Relaxed structures from a DFT study of a Si vacancy near the interface of Si4O5N2 on Si(001)

They can include metastable forms and reference structures, such as a clean host or a free molecule. Learned potentials proposed many of the starting structures, and made any amorphous part.

A periodic cell (H6N22O54Si153), relaxed in r2SCAN:
235
Lattice="11.5491 0 0 0 11.5491 0 -0.5436 -0.5228 28.8671" pbc="T T T"
O 10.904 7.487 0.221
O 0.594 11.266 0.165
O 3.441 11.282 0.325
O 5.13 6.058 0.527
Si 10.591 0.05 0.638
Si 4.586 7.583 0.627
Si 2.198 3.525 0.673
Si 5.071 11.306 0.68
Si 5.194 3.269 0.804
Si 2.293 7.6 1.017
Si 9.473 7.701 1.121
Si 1.984 11.332 1.091
O 5.608 8.083 1.792
Si 5.452 5.244 1.967
Si 1.825 5.512 1.984
Si 9.381 5.578 1.98
Si 9.558 9.809 2.051
Si 5.591 1.499 2.179
Si 1.842 1.784 2.222
Si 5.598 9.663 2.299
Si 1.851 9.425 2.384
Si 11.169 1.593 3.018
Si 7.754 1.731 3.234
Si 7.41 5.543 3.291
Si 11.377 5.466 3.274
Si 3.66 5.541 3.478
Si 11.365 9.411 3.514
Si 7.625 9.684 3.461
Si 3.721 1.704 3.587
Si 3.729 9.543 3.731
Si 11.254 3.5 4.578
Si 7.518 7.554 4.636
Si 7.447 3.6 4.679
Si 11.329 7.397 4.724
Si 11.333 11.425 4.711
Si 7.528 0.002 4.829
Si 3.704 7.483 4.848
Si 3.671 3.654 4.876
Si 3.646 11.437 5.027
Si 1.635 3.602 6.068
Si 9.393 3.649 6.057
Si 1.708 7.475 6.117
Si 5.652 7.508 6.143
Si 9.406 7.479 6.087
Si 9.454 11.413 6.148
Si 5.616 3.673 6.18
Si 1.643 11.416 6.188
Si 5.637 11.4 6.234
Si 1.692 1.761 7.543
Si 9.444 1.767 7.517
Si 1.691 5.545 7.475
Si 5.622 5.597 7.532
Si 9.421 5.564 7.473
Si 1.676 9.436 7.462
Si 5.604 9.436 7.521
Si 9.434 9.441 7.457
Si 5.605 1.762 7.567
Si 3.617 9.448 8.818
Si 3.647 1.74 8.873
Si 7.528 1.735 8.903
Si 11.347 1.754 8.914
Si 3.647 5.585 8.853
Si 7.532 5.584 8.899
Si 11.338 5.588 8.877
Si 7.531 9.449 8.87
Si 11.342 9.449 8.858
Si 3.66 3.65 10.23
Si 7.516 3.649 10.247
Si -0.184 7.548 10.23
Si 3.62 7.55 10.206
Si 7.527 7.539 10.238
Si 3.637 11.349 10.227
Si -0.185 3.663 10.264
Si -0.188 11.357 10.269
Si 7.515 11.357 10.277
Si 5.549 -0.191 11.616
Si 9.445 -0.185 11.65
Si 1.755 3.631 11.618
Si 9.429 3.616 11.596
Si 5.584 3.656 11.594
Si 1.727 7.526 11.63
Si 5.562 7.615 11.556
Si 9.454 7.572 11.597
Si 1.751 -0.202 11.652
Si 9.473 5.587 12.825
Si 5.527 5.664 12.821
Si 1.742 5.559 12.949
Si 1.738 1.722 13.039
Si 5.553 1.726 12.985
Si 9.434 1.729 13.033
Si 9.442 9.463 13.048
Si 1.79 9.433 13.055
Si 5.602 9.486 13.067
Si 7.505 5.747 14.025
Si -0.224 5.418 14.242
Si 3.688 5.642 14.292
Si -0.193 1.681 14.425
Si 7.469 1.697 14.363
Si 3.672 1.779 14.42
Si -0.164 9.394 14.387
Si 3.707 9.428 14.501
Si 7.544 9.588 14.488
Si 7.327 3.833 15.279
Si -0.132 7.341 15.53
Si 7.525 7.517 15.584
Si 3.611 3.777 15.738
Si -0.188 -0.261 15.806
Si 3.74 -0.136 15.807
Si -0.269 3.588 15.823
Si 3.735 7.445 15.857
Si 7.614 -0.049 16.043
Si 9.065 3.834 16.748
Si 5.622 4.42 16.797
Si 9.481 7.053 16.782
Si 1.689 6.851 16.92
Si 1.752 0.154 17.015
H 1.74 1.653 17.03
Si 5.779 6.775 16.954
Si 1.699 4.345 17.056
Si 5.581 -0.079 17.317
N 9.28 5.398 17.435
Si 9.676 -0.067 17.477
O 8.305 2.727 17.776
O 1.397 7.795 18.244
O 5.371 10.086 18.246
O 6.044 3.925 18.347
N 5.652 1.315 18.433
N 9.755 7.608 18.427
O 6.279 6.958 18.521
O 9.46 10.21 18.471
O 10.236 1.081 18.551
Si 6.903 2.57 18.604
O 1.962 3.706 18.559
Si 9.682 5.985 18.968
Si 1.848 -0.074 19.352
Si 9.381 8.915 19.432
O 11.102 5.425 19.515
N 3.562 -0.129 19.636
O 3.426 8.641 19.61
Si 4.438 9.917 19.591
Si 1.815 8.345 19.697
Si 4.539 1.3 19.792
Si 7.122 7.052 19.904
Si 10.868 1.295 20.048
N 1.044 1.469 19.954
Si 1.914 3.026 20.033
N 7.798 8.647 20.048
N 1.184 9.965 20.034
O 7.409 2.294 20.112
N 8.47 5.917 20.158
N 3.482 2.513 20.567
O 1.344 7.088 20.707
O 7.569 -0.32 20.848
O 10.374 9.004 20.77
O 10.626 -0.026 20.947
O 10.139 2.478 20.901
Si 0.434 5.688 20.857
O 5.424 9.687 20.861
O 1.313 4.277 20.995
H 6.139 6.829 20.968
Si 7.032 9.725 21.114
Si 7.047 1.172 21.247
Si -0.086 10.163 21.177
N 5.367 1.145 21.348
Si 9.011 5.639 21.756
H 2.889 0.528 22.096
Si 3.878 1.608 22.07
N 10.736 5.877 22.089
Si 9.251 2.663 22.268
O 8.631 4.153 22.26
O 7.991 1.651 22.472
O 8.13 6.67 22.647
O 7.38 9.262 22.654
O 0.6 10.302 22.657
O 5.704 7.468 23.445
Si 7.298 7.82 23.394
O 3.964 2.047 23.641
O 10.178 2.469 23.566
H 1.219 4.848 23.794
Si 10.926 6.259 23.764
O 10.722 7.86 24.041
Si 1.055 10.87 24.13
O 2.559 -0.089 24.375
N 0.848 5.605 24.354
O 3.266 8.179 24.382
O 0.083 0.54 24.514
H 7.084 4.397 24.462
O 9.684 5.614 24.644
Si 4.75 7.622 24.74
Si 3.605 1.047 24.913
Si 10.609 1.707 24.914
N 7.901 7.773 25.029
N 0.883 9.501 25.152
N 7.092 5.005 25.27
O 4.952 0.309 25.44
O 4.582 6.146 25.429
Si 10.885 8.821 25.352
Si 8.377 6.096 25.46
Si 2.227 8.569 25.588
O 9.847 10.022 25.617
O 9.376 1.048 25.734
O -0.212 2.833 25.822
N 5.454 8.738 25.854
Si 1.345 5.642 26.004
O 3.021 1.974 26.105
Si 7.139 8.959 26.065
N 7.38 10.68 26.103
Si 5.684 5.248 26.225
O 1.829 7.156 26.289
Si 9.001 -0.376 26.423
O 2.413 4.495 26.389
Si 5.99 0.013 26.676
O 10.759 7.867 26.652
O 3.004 9.484 26.657
N 5.012 3.768 26.761
Si 3.352 3.314 26.996
N 0.011 5.301 27.069
O 6.528 1.434 27.244
Si -0.308 3.605 27.233
N 8.828 5.989 27.23
Si 4.495 9.219 27.199
O 6.274 6.223 27.419
Si 10.498 6.558 27.531
O 7.6 8.503 27.565
O 9.759 3.433 27.839
Si 6.016 2.853 27.858
N 5.187 10.626 27.908
O 9.301 -0.278 28.035
Si 7.54 6.98 28.102
O 7.287 3.785 28.169
O 4.391 7.981 28.217
O 0.63 2.847 28.276
Si 8.694 4.428 28.486
H 1.209 7.332 28.536
N 3.169 2.963 28.696

A periodic cell (H6N22O54Si153, charge -1, net moment 1 μB), relaxed in r2SCAN:
235
Lattice="11.5491 0 0 0 11.5491 0 -0.5436 -0.5228 28.8671" pbc="T T T"
O 0.679 11.266 0.02
O 10.894 7.295 0.15
O 3.44 11.336 0.375
Si 9.218 3.86 0.47
O 5.165 6.034 0.59
Si 2.182 3.525 0.659
Si 4.585 7.544 0.671
Si 5.075 11.279 0.68
Si 5.216 3.265 0.829
Si 9.46 7.453 1.029
Si 2.283 7.571 1.035
Si 1.952 11.334 1.083
O 5.578 8.07 1.85
Si 5.479 5.228 2.032
Si 1.79 5.5 2.027
Si 9.561 9.62 1.969
Si 5.576 1.483 2.197
Si 1.729 1.79 2.225
Si 9.368 5.487 2.225
Si 5.591 9.656 2.322
Si 1.837 9.424 2.38
Si 7.711 1.769 3.322
Si 11.177 1.787 3.375
Si 11.393 5.509 3.428
Si 7.39 5.584 3.438
Si 3.65 5.542 3.505
Si 11.347 9.451 3.51
Si 7.641 9.661 3.453
Si 3.663 1.711 3.578
Si 3.709 9.56 3.741
Si 7.497 7.598 4.723
Si 7.564 -0.024 4.845
Si 7.47 3.636 4.782
Si 11.358 3.622 4.831
Si 11.352 7.474 4.791
Si 11.352 11.443 4.791
Si 3.681 3.656 4.905
Si 3.699 7.5 4.873
Si 3.635 11.454 5.041
Si 9.412 7.518 6.14
Si 1.722 3.666 6.222
Si 5.614 3.674 6.236
Si 9.411 3.695 6.171
Si 1.728 7.517 6.179
Si 5.632 7.539 6.199
Si 5.644 11.415 6.234
Si 9.467 11.425 6.205
Si 1.661 11.415 6.252
Si 9.422 5.617 7.548
Si 1.706 9.458 7.535
Si 9.438 9.465 7.517
Si 1.717 1.767 7.607
Si 5.611 1.759 7.602
Si 9.451 1.783 7.575
Si 1.737 5.61 7.573
Si 5.62 5.618 7.574
Si 5.598 9.469 7.561
Si 3.666 1.745 8.928
Si 7.529 1.751 8.945
Si 3.677 5.628 8.932
Si 7.525 5.62 8.948
Si 11.353 5.625 8.932
Si 3.636 9.477 8.884
Si 7.527 9.476 8.911
Si 11.354 9.473 8.906
Si 11.36 1.771 8.961
Si -0.178 -0.17 10.313
Si 3.649 -0.178 10.287
Si 7.516 -0.169 10.32
Si -0.177 3.688 10.299
Si 3.673 3.668 10.269
Si 7.516 3.674 10.278
Si -0.176 7.579 10.279
Si 3.646 7.586 10.272
Si 7.521 7.572 10.283
Si 9.432 3.638 11.62
Si 1.764 3.652 11.646
Si 5.591 3.679 11.633
Si 9.456 7.599 11.63
Si 5.575 7.652 11.616
Si 1.756 -0.178 11.693
Si 5.557 -0.168 11.664
Si 9.45 -0.163 11.683
Si 1.738 7.554 11.67
Si 9.476 5.607 12.847
Si 5.532 5.688 12.855
Si 5.557 1.752 13.02
Si 1.749 5.58 12.973
Si 1.74 1.748 13.067
Si 9.438 1.753 13.058
Si 1.798 9.458 13.089
Si 5.609 9.518 13.115
Si 9.443 9.488 13.077
Si 7.512 5.769 14.049
Si -0.221 5.432 14.258
Si 3.689 5.668 14.316
Si -0.19 1.704 14.447
Si 7.475 1.72 14.385
Si 3.67 1.807 14.442
Si -0.159 9.414 14.403
Si 3.709 9.456 14.534
Si 7.551 9.62 14.518
Si 7.325 3.853 15.294
Si -0.13 7.359 15.534
Si 7.525 7.545 15.597
Si -0.187 -0.244 15.814
Si 3.733 -0.105 15.825
Si -0.269 3.607 15.845
Si 3.608 3.802 15.754
Si 3.729 7.47 15.88
Si 7.617 -0.02 16.062
Si 9.063 3.856 16.756
Si 5.618 4.441 16.806
Si 9.483 7.083 16.78
Si 1.68 6.877 16.935
Si 1.744 0.168 17.033
Si 5.774 6.795 16.953
H 1.725 1.666 17.052
Si 1.7 4.368 17.072
Si 5.578 -0.046 17.32
N 9.279 5.427 17.419
Si 9.679 -0.046 17.476
O 8.301 2.759 17.794
O 1.367 7.844 18.238
O 5.359 10.105 18.222
N 5.651 1.337 18.445
O 6.035 3.951 18.356
N 9.773 7.631 18.423
O 10.246 1.113 18.529
O 6.272 6.972 18.515
O 9.473 10.233 18.471
Si 6.897 2.598 18.617
O 1.986 3.706 18.559
Si 9.696 6.003 18.952
Si 1.843 -0.06 19.368
Si 9.385 8.934 19.429
O 11.129 5.434 19.458
N 3.559 -0.11 19.631
O 3.409 8.662 19.58
Si 4.424 9.933 19.565
Si 1.799 8.369 19.698
Si 4.542 1.313 19.808
Si 7.13 7.059 19.89
Si 10.867 1.324 20.031
N 1.046 1.483 19.957
Si 1.926 3.032 20.037
N 7.795 8.662 20.016
O 7.397 2.325 20.123
N 8.477 5.921 20.127
N 1.18 9.986 20.065
N 3.487 2.52 20.583
O 1.347 7.093 20.685
O 7.557 -0.301 20.801
Si 0.437 5.69 20.819
O 10.365 9.03 20.775
O 5.411 9.7 20.825
O 10.6 0.001 20.915
O 10.139 2.514 20.868
H 6.138 6.834 20.941
O 1.323 4.287 20.978
Si 7.018 9.744 21.073
Si 7.053 1.183 21.245
Si -0.108 10.2 21.192
N 5.372 1.152 21.361
Si 9.001 5.646 21.736
N 10.739 5.847 22.026
H 2.9 0.526 22.102
Si 3.884 1.611 22.091
Si 9.261 2.682 22.247
O 8.606 4.155 22.222
O 8.02 1.644 22.457
O 8.088 6.703 22.557
O 7.331 9.283 22.606
O 0.54 10.389 22.678
Si 7.231 7.832 23.328
O 5.638 7.465 23.375
O 10.224 2.479 23.518
O 3.958 2.051 23.658
Si 10.961 6.149 23.711
H 1.233 4.689 23.763
O 10.837 7.745 24.012
Si 1.022 10.91 24.169
H 7.053 4.393 24.331
N 0.864 5.46 24.305
O 3.232 8.14 24.347
O 2.537 -0.068 24.374
O 9.636 5.555 24.458
O 0.089 0.595 24.621
Si 4.707 7.549 24.7
Si 3.593 1.047 24.934
Si 10.508 1.705 24.908
N 7.837 7.765 24.925
N 0.88 9.505 25.131
N 7.083 4.977 25.155
Si 8.368 6.096 25.323
Si 10.907 8.758 25.278
O 9.789 9.923 25.27
O 4.928 0.283 25.438
O 4.578 6.057 25.36
O 9.202 0.943 25.49
Si 2.205 8.536 25.562
N 5.384 8.644 25.842
O 10.988 2.816 25.96
Si 1.345 5.57 25.966
Si 7.067 8.849 26.049
N 7.301 10.572 26.015
O 3.017 1.961 26.134
Si 8.939 11.027 26.127
Si 5.707 5.172 26.16
O 1.802 7.102 26.206
O 2.46 4.483 26.402
Si 5.967 -0.054 26.665
O 10.836 7.925 26.662
O 2.969 9.412 26.674
N 5.061 3.7 26.775
N 8.848 6.16 26.944
Si 3.38 3.295 27.029
N -0.007 5.284 26.991
Si 4.467 9.138 27.203
O 6.515 1.346 27.272
Si -0.399 3.641 27.339
O 6.268 6.092 27.386
Si 10.436 6.524 27.415
O 7.481 8.401 27.56
O 9.438 11 27.68
Si 6.069 2.797 27.895
N 5.16 10.559 27.896
Si 7.613 6.804 27.962
O 0.732 2.864 28.172
O 4.372 7.923 28.247
O 7.405 3.605 28.314
O 9.879 3.637 28.295
H 1.217 7.294 28.545
N 3.19 2.965 28.741
Si 10.192 10.069 28.797

A periodic cell (H6N22O54Si153, charge -2), relaxed in r2SCAN:
235
Lattice="11.5491 0 0 0 11.5491 0 -0.5436 -0.5228 28.8671" pbc="T T T"
Si 9.649 3.644 0.066
O 0.488 0.144 0.179
O 10.904 7.419 0.159
Si 10.411 0.402 0.317
O 9.96 2.022 0.293
O 3.332 11.435 0.317
O 5.137 6.039 0.612
Si 4.966 11.318 0.65
Si 2.205 3.565 0.731
Si 4.573 7.553 0.691
Si 5.25 3.267 0.842
Si 2.276 7.62 1.046
Si 9.48 7.514 1.06
Si 1.868 11.523 1.101
O 5.584 8.107 1.839
Si 9.551 9.83 1.93
Si 5.513 5.23 2.037
Si 9.489 5.325 2.022
Si 1.846 5.547 2.062
Si 5.574 1.476 2.207
Si 1.784 9.525 2.304
Si 5.551 9.705 2.286
Si 1.803 1.89 2.363
Si 7.761 1.779 3.216
Si 11.175 1.759 3.305
Si 7.507 5.529 3.325
Si 11.41 5.495 3.393
Si 7.639 9.734 3.391
Si 3.702 5.565 3.527
Si 11.327 9.522 3.486
Si 3.73 1.752 3.615
Si 3.664 9.614 3.692
Si 7.556 7.601 4.602
Si 7.481 3.613 4.729
Si 11.35 7.497 4.723
Si 11.401 -0.063 4.8
Si 7.574 0.033 4.802
Si 11.37 3.592 4.782
Si 3.711 7.55 4.838
Si 3.718 3.689 4.936
Si 3.661 -0.075 5.047
Si 9.423 3.699 6.124
Si 1.731 7.537 6.134
Si 9.426 7.541 6.091
Si 5.681 7.564 6.117
Si 9.482 -0.1 6.167
Si 1.721 3.678 6.196
Si 5.663 3.715 6.229
Si 5.68 11.429 6.216
Si 1.69 11.426 6.261
Si 9.465 1.799 7.548
Si 1.744 5.629 7.538
Si 9.433 5.63 7.499
Si 5.644 5.662 7.54
Si 1.732 9.461 7.52
Si 5.639 9.476 7.525
Si 9.455 9.486 7.479
Si 1.738 1.788 7.599
Si 5.635 1.782 7.58
Si 3.691 1.765 8.909
Si 7.55 1.766 8.928
Si 11.373 1.786 8.941
Si 7.545 5.647 8.92
Si 11.36 5.643 8.899
Si 3.693 5.655 8.899
Si 3.67 9.473 8.856
Si 7.554 9.488 8.891
Si 11.37 9.484 8.88
Si 3.691 3.692 10.245
Si -0.163 -0.159 10.292
Si 3.674 -0.171 10.259
Si 7.536 -0.157 10.302
Si -0.166 3.706 10.275
Si 7.53 3.695 10.254
Si -0.163 7.591 10.258
Si 3.665 7.597 10.259
Si 7.544 7.587 10.27
Si 5.576 -0.159 11.648
Si 1.778 3.668 11.624
Si 5.606 3.696 11.615
Si 9.445 3.654 11.602
Si 9.475 7.611 11.62
Si 5.595 7.659 11.604
Si 1.777 -0.171 11.67
Si 9.468 -0.153 11.669
Si 1.752 7.566 11.653
Si 9.491 5.619 12.838
Si 5.549 5.699 12.848
Si 1.756 1.758 13.046
Si 5.571 1.763 13.004
Si 9.452 1.765 13.043
Si 1.763 5.592 12.961
Si 1.81 9.468 13.077
Si 5.625 9.526 13.104
Si 9.46 9.499 13.069
Si 7.527 5.774 14.044
Si -0.206 5.444 14.251
Si 3.703 5.675 14.31
Si -0.176 1.712 14.433
Si 7.489 1.727 14.375
Si 3.682 1.814 14.43
Si -0.145 9.425 14.401
Si 3.722 9.461 14.525
Si 7.565 9.624 14.512
Si 7.34 3.858 15.291
Si -0.118 7.368 15.535
Si 7.538 7.549 15.595
Si 3.621 3.807 15.749
Si -0.181 -0.231 15.814
Si 3.742 -0.099 15.818
Si -0.255 3.614 15.835
Si 3.741 7.476 15.878
Si 7.627 -0.015 16.057
Si 9.077 3.858 16.755
Si 5.633 4.44 16.806
Si 9.494 7.084 16.784
Si 1.692 6.879 16.936
Si 1.753 0.169 17.033
Si 5.788 6.795 16.951
H 1.74 1.667 17.065
Si 1.712 4.368 17.069
Si 5.585 -0.046 17.315
N 9.294 5.428 17.425
Si 9.684 -0.038 17.485
O 8.314 2.761 17.795
O 1.372 7.835 18.248
O 5.363 10.105 18.221
N 5.659 1.335 18.445
O 6.049 3.946 18.36
N 9.775 7.633 18.43
O 10.245 1.119 18.548
O 6.29 6.971 18.515
O 9.476 10.236 18.477
Si 6.912 2.592 18.618
O 1.989 3.705 18.56
Si 9.703 6.004 18.96
Si 1.847 -0.063 19.371
Si 9.387 8.935 19.435
O 11.133 5.438 19.476
N 3.564 -0.11 19.631
O 3.413 8.661 19.581
Si 4.429 9.932 19.563
Si 1.802 8.365 19.706
Si 4.549 1.313 19.808
Si 7.139 7.055 19.896
Si 10.871 1.322 20.049
N 1.05 1.48 19.965
Si 1.929 3.031 20.038
N 7.799 8.659 20.029
O 7.42 2.301 20.12
N 8.486 5.917 20.136
N 1.185 9.984 20.075
N 3.49 2.516 20.583
O 1.349 7.093 20.7
O 7.563 -0.318 20.836
Si 0.439 5.687 20.841
O 10.369 9.025 20.78
O 5.411 9.697 20.825
O 10.599 -0.008 20.917
O 10.161 2.503 20.915
H 6.139 6.827 20.939
O 1.327 4.283 20.983
Si 7.014 9.728 21.094
Si -0.105 10.195 21.202
Si 7.063 1.175 21.255
N 5.38 1.158 21.361
Si 9.004 5.638 21.749
H 2.919 0.506 22.096
Si 3.887 1.604 22.09
N 10.741 5.834 22.051
O 8.608 4.146 22.232
Si 9.27 2.676 22.288
O 8.024 1.64 22.471
O 8.078 6.688 22.562
O 7.3 9.249 22.625
O 0.528 10.392 22.689
Si 7.209 7.796 23.349
O 5.619 7.413 23.392
O 10.204 2.491 23.585
O 3.943 2.05 23.654
Si 10.947 6.13 23.747
H 1.093 4.552 23.868
O 10.829 7.728 24.03
Si 0.995 10.902 24.192
O 2.503 -0.056 24.375
H 7.054 4.377 24.363
N 0.816 5.391 24.363
O 3.197 8.062 24.362
O 9.612 5.543 24.478
O 0.054 0.58 24.653
Si 4.684 7.5 24.72
Si 3.577 1.042 24.931
N 7.817 7.734 24.945
Si 10.474 1.69 24.973
N 0.862 9.484 25.13
N 7.087 4.951 25.192
Si 10.879 8.759 25.293
O 9.761 9.921 25.283
O 4.904 0.25 25.4
O 4.582 6.016 25.403
Si 8.36 6.078 25.367
O 9.157 0.921 25.511
Si 2.161 8.475 25.568
N 5.35 8.616 25.837
Si 1.282 5.5 26.035
N 7.26 10.534 26.002
O 3.029 1.959 26.139
O 10.953 2.764 26.069
Si 7.033 8.82 26.058
Si 5.716 5.138 26.204
O 1.73 7.049 26.21
Si 8.896 11.003 26.163
O 2.441 4.455 26.462
Si 5.916 -0.105 26.647
O 10.812 7.925 26.665
O 2.926 9.346 26.679
N 5.099 3.659 26.807
N 8.839 6.141 26.992
Si 3.403 3.278 27.059
N -0.08 5.244 27.072
Si 4.429 9.098 27.204
O 6.462 1.274 27.27
O 6.283 6.024 27.448
Si 10.424 6.553 27.447
Si 10.967 3.612 27.479
O 7.428 8.377 27.568
O 9.343 10.945 27.705
Si 6.156 2.747 27.91
N 5.087 10.537 27.878
Si 7.602 6.802 28.012
O 7.646 3.348 28.189
O 4.367 7.869 28.225
O 0.596 2.918 28.358
H 1.245 7.248 28.53
N 3.198 2.951 28.753

A periodic cell (H6N22O54Si153, charge -1, net moment 1 μB), relaxed in r2SCAN:
235
Lattice="11.5491 0 0 0 11.5491 0 -0.5436 -0.5228 28.8671" pbc="T T T"
Si 9.659 3.598 0.074
O 10.902 7.417 0.138
O 0.458 0.104 0.198
Si 10.381 0.344 0.25
O 3.327 11.454 0.329
O 9.959 1.966 0.364
O 5.136 6.038 0.616
Si 4.964 11.306 0.632
Si 2.203 3.579 0.718
Si 4.571 7.552 0.689
Si 5.258 3.282 0.83
Si 9.481 7.506 1.033
Si 2.273 7.619 1.037
Si 1.855 11.502 1.099
O 5.573 8.105 1.848
Si 9.551 9.825 1.909
Si 5.515 5.236 2.041
Si 9.497 5.325 2.02
Si 1.848 5.552 2.062
Si 5.583 1.481 2.181
Si 1.788 1.889 2.335
Si 1.788 9.518 2.308
Si 5.541 9.704 2.282
Si 7.723 1.778 3.321
Si 7.515 5.547 3.32
Si 11.413 5.526 3.395
Si 7.635 9.734 3.376
Si 11.239 1.83 3.461
Si 3.703 5.575 3.528
Si 11.322 9.533 3.476
Si 3.727 1.756 3.624
Si 3.664 9.616 3.697
Si 7.562 7.61 4.606
Si 11.349 7.519 4.732
Si 11.383 -0.08 4.829
Si 7.575 -0.007 4.84
Si 7.499 3.662 4.758
Si 3.713 7.556 4.845
Si 3.72 3.701 4.936
Si 11.384 3.686 4.863
Si 3.656 -0.073 5.048
Si 1.733 7.551 6.14
Si 5.684 7.573 6.12
Si 9.427 7.553 6.102
Si 9.477 -0.1 6.207
Si 1.751 3.701 6.238
Si 5.66 3.717 6.238
Si 9.423 3.727 6.173
Si 5.665 11.434 6.235
Si 1.692 -0.109 6.273
Si 5.651 5.672 7.546
Si 9.432 5.658 7.531
Si 1.728 9.472 7.53
Si 5.638 9.477 7.536
Si 9.455 9.484 7.506
Si 1.737 1.797 7.617
Si 5.636 1.788 7.593
Si 9.464 1.81 7.572
Si 1.752 5.656 7.561
Si 3.692 1.771 8.924
Si 7.546 1.774 8.945
Si 3.702 5.668 8.911
Si 7.542 5.66 8.94
Si 11.365 5.655 8.919
Si 3.668 9.483 8.864
Si 7.55 9.494 8.908
Si 11.372 9.491 8.897
Si 11.374 1.793 8.959
Si -0.162 -0.153 10.307
Si 3.674 -0.165 10.27
Si 7.534 -0.15 10.316
Si -0.165 3.715 10.289
Si 3.693 3.702 10.254
Si 7.528 3.704 10.268
Si -0.161 7.6 10.277
Si 3.669 7.608 10.271
Si 7.54 7.597 10.288
Si 1.78 3.675 11.633
Si 5.605 3.704 11.626
Si 9.445 3.661 11.613
Si 9.474 7.618 11.633
Si 5.594 7.67 11.62
Si 1.778 -0.165 11.681
Si 5.574 -0.153 11.659
Si 9.467 -0.147 11.68
Si 1.755 7.571 11.666
Si 9.489 5.625 12.847
Si 5.547 5.706 12.857
Si 5.57 1.769 13.012
Si 1.763 5.597 12.97
Si 1.756 1.765 13.053
Si 9.451 1.772 13.051
Si 1.812 9.475 13.086
Si 5.623 9.535 13.117
Si 9.459 9.505 13.079
Si 7.526 5.78 14.051
Si -0.207 5.447 14.256
Si 3.702 5.68 14.318
Si -0.175 1.717 14.439
Si 7.487 1.732 14.381
Si 3.682 1.82 14.437
Si -0.144 9.429 14.406
Si 3.721 9.467 14.535
Si 7.564 9.631 14.52
Si 7.337 3.863 15.295
Si -0.119 7.372 15.537
Si 7.535 7.555 15.599
Si -0.18 -0.229 15.817
Si 3.74 -0.093 15.824
Si -0.256 3.618 15.84
Si 3.62 3.812 15.755
Si 3.738 7.48 15.884
Si 7.625 -0.009 16.062
Si 9.075 3.861 16.757
Si 5.632 4.444 16.812
Si 9.492 7.09 16.784
Si 1.688 6.882 16.94
Si 1.752 0.174 17.037
Si 5.784 6.799 16.954
H 1.735 1.672 17.064
Si 1.711 4.372 17.073
Si 5.584 -0.043 17.321
N 9.292 5.432 17.42
Si 9.682 -0.037 17.484
O 8.313 2.764 17.795
O 1.366 7.838 18.249
O 5.362 10.107 18.22
N 5.659 1.338 18.448
O 6.05 3.949 18.363
N 9.773 7.636 18.428
O 10.246 1.12 18.542
O 6.283 6.974 18.516
O 9.468 10.238 18.475
Si 6.912 2.594 18.622
O 1.991 3.705 18.56
Si 9.702 6.006 18.956
Si 1.847 -0.061 19.374
Si 9.382 8.937 19.434
O 11.133 5.439 19.467
N 3.564 -0.109 19.631
O 3.409 8.661 19.578
Si 4.426 9.932 19.562
Si 1.8 8.366 19.707
Si 4.549 1.313 19.81
Si 7.136 7.054 19.895
Si 10.872 1.324 20.044
N 1.05 1.481 19.963
Si 1.93 3.031 20.038
N 7.796 8.657 20.029
O 7.42 2.3 20.123
N 8.483 5.915 20.13
N 1.183 9.986 20.075
N 3.489 2.516 20.585
O 1.345 7.093 20.699
O 7.56 -0.321 20.84
Si 0.438 5.685 20.832
O 10.364 9.027 20.777
O 5.407 9.695 20.825
O 10.598 -0.004 20.916
O 10.16 2.508 20.903
H 6.138 6.824 20.94
O 1.327 4.283 20.98
Si 7.009 9.726 21.093
Si -0.111 10.196 21.197
Si 7.063 1.173 21.258
N 5.38 1.159 21.365
Si 8.999 5.631 21.739
N 10.737 5.82 22.041
H 2.918 0.504 22.097
Si 3.884 1.605 22.09
O 8.599 4.142 22.227
Si 9.27 2.676 22.276
O 8.03 1.635 22.47
O 8.076 6.677 22.562
O 7.291 9.24 22.625
O 0.52 10.384 22.687
Si 7.2 7.784 23.338
O 5.61 7.399 23.387
O 10.216 2.499 23.569
O 3.93 2.051 23.657
Si 10.946 6.111 23.733
H 1.125 4.558 23.843
O 10.832 7.71 24.009
Si 0.987 10.893 24.185
H 7.04 4.37 24.347
O 2.493 -0.064 24.377
N 0.813 5.372 24.358
O 3.183 8.046 24.363
O 9.614 5.532 24.479
O 0.043 0.568 24.652
Si 4.671 7.484 24.709
Si 3.565 1.037 24.924
Si 10.464 1.682 24.947
N 7.807 7.718 24.939
N 0.851 9.475 25.128
N 7.082 4.934 25.184
O 9.746 9.905 25.229
Si 10.868 8.745 25.264
O 4.894 0.243 25.391
O 4.573 6.001 25.398
Si 8.353 6.063 25.353
O 9.131 0.914 25.453
Si 2.146 8.461 25.566
N 5.338 8.6 25.83
Si 1.275 5.486 26.027
Si 7.021 8.803 26.044
N 7.244 10.519 25.98
O 3.024 1.945 26.146
O 10.931 2.736 26.071
Si 8.878 10.992 26.09
Si 5.712 5.125 26.192
O 1.712 7.037 26.213
O 2.437 4.446 26.467
Si 5.905 -0.118 26.629
O 10.785 7.915 26.641
O 2.912 9.326 26.685
N 5.099 3.644 26.801
N 8.827 6.122 26.984
Si 3.401 3.268 27.051
N -0.092 5.226 27.064
Si 4.42 9.084 27.192
O 6.456 1.254 27.268
O 6.274 6.005 27.446
Si 10.413 6.542 27.425
Si 10.962 3.592 27.468
O 7.417 8.367 27.559
O 9.35 10.946 27.632
Si 6.158 2.732 27.896
N 5.076 10.526 27.866
Si 7.592 6.791 27.995
O 7.656 3.302 28.203
O 4.372 7.867 28.23
O 0.597 2.91 28.349
H 1.235 7.252 28.526
N 3.2 2.951 28.755
